Relaxed structures: Fm-3m PbS(111) on P-3m1 SrZn2P2(0001)

2 cells of PbS(111) on 2 of SrZn2P2(0001), with [10-1] along [11-20]; the film is strained by −3.2% and −3.2% in the plane and +4.0% along its normal. The learned potential PET-MAD placed the film on the substrate, for up to three pairs of terminations. DFT then relaxed up to 6 Å on each side of the interface, with the rest of the substrate held and the rest of the film rigid, and the same atoms of each slab alone.

The interface (16 P, 14 Pb, 14 S, 8 Sr and 16 Zn atoms), relaxed in r2SCAN+rVV10:
68
Lattice="4.0681 0 0 0 7.0461 0 0 0 67.2" pbc="T T F"
Zn 2.032 1.176 7.43
Zn 4.066 4.699 7.43
P 4.065 2.349 7.778
P 2.031 5.872 7.778
Sr 4.066 0.001 9.844
Sr 2.032 3.524 9.844
P 2.033 1.174 11.779
P 4.067 4.697 11.779
Zn 0 2.349 12.443
Zn 2.034 5.872 12.443
Zn 2.034 1.174 14.286
Zn 0 4.697 14.286
P 0 2.349 14.953
P 2.034 5.872 14.953
Sr 0 0 16.904
Sr 2.034 3.523 16.904
P 2.034 1.174 18.855
P 0 4.697 18.855
Zn 0 2.349 19.522
Zn 2.034 5.872 19.522
Zn 2.034 1.174 21.365
Zn 0 4.697 21.365
P 0 2.349 22.032
P 2.034 5.872 22.032
Sr 0 0 23.983
Sr 2.034 3.523 23.983
P 2.034 1.174 25.934
P 0 4.697 25.934
Zn 0 2.349 26.601
Zn 2.034 5.872 26.601
Zn 2.034 1.174 28.444
Zn 0 4.697 28.444
P 4.068 2.349 29.096
P 2.034 5.866 29.115
Sr 4.066 0.048 31.05
Sr 2.033 3.473 31.065
P 4.066 4.691 32.989
P 2.031 1.195 33.147
Zn 2.031 5.857 33.325
Zn 4.066 2.477 33.917
Pb 4.06 6.925 35.5
S 4.061 2.474 36.367
S 2.026 6.085 37.167
Pb 2.025 1.596 38.317
Pb 4.059 4.952 38.883
S 4.06 0.277 40.284
S 2.025 3.802 40.569
Pb 4.059 2.635 42.218
Pb 2.025 6.158 42.218
S 2.025 1.46 44.002
S 4.059 4.984 44.002
Pb 4.059 0.286 45.786
Pb 2.025 3.809 45.786
S 4.059 2.635 47.57
S 2.025 6.158 47.57
Pb 2.025 1.46 49.354
Pb 4.059 4.984 49.354
S 4.059 0.286 51.138
S 2.025 3.809 51.138
Pb 4.059 2.635 52.922
Pb 2.025 6.158 52.922
S 4.061 5.029 54.647
S 2.027 1.4 54.793
Pb 4.063 0.281 56.489
Pb 2.029 3.775 56.53
S 4.063 2.69 58.185
S 2.028 6.035 58.462
Pb 4.063 4.784 59.773

The strained slab of Fm-3m PbS(111) alone (14 Pb and 14 S atoms), relaxed in r2SCAN+rVV10:
28
Lattice="4.0681 0 0 0 7.0461 0 0 0 38.4" pbc="T T F"
Pb 4.06 0.478 7.06
S 2.025 6.242 8.329
S 4.058 2.616 8.616
Pb 2.025 1.498 10.256
Pb 4.059 4.984 10.309
S 2.025 3.851 11.977
S 4.058 0.263 12.147
Pb 4.058 2.632 13.849
Pb 2.024 6.155 13.849
S 2.024 1.458 15.633
S 4.058 4.981 15.633
Pb 4.058 0.284 17.416
Pb 2.024 3.807 17.416
S 4.058 2.632 19.2
S 2.024 6.155 19.2
Pb 2.024 1.458 20.984
Pb 4.058 4.981 20.984
S 4.058 0.284 22.768
S 2.024 3.807 22.768
Pb 4.058 2.632 24.552
Pb 2.024 6.155 24.552
S 4.06 5.027 26.277
S 2.026 1.397 26.423
Pb 4.062 0.278 28.119
Pb 2.028 3.773 28.161
S 4.063 2.688 29.816
S 2.027 6.032 30.093
Pb 4.062 4.782 31.404
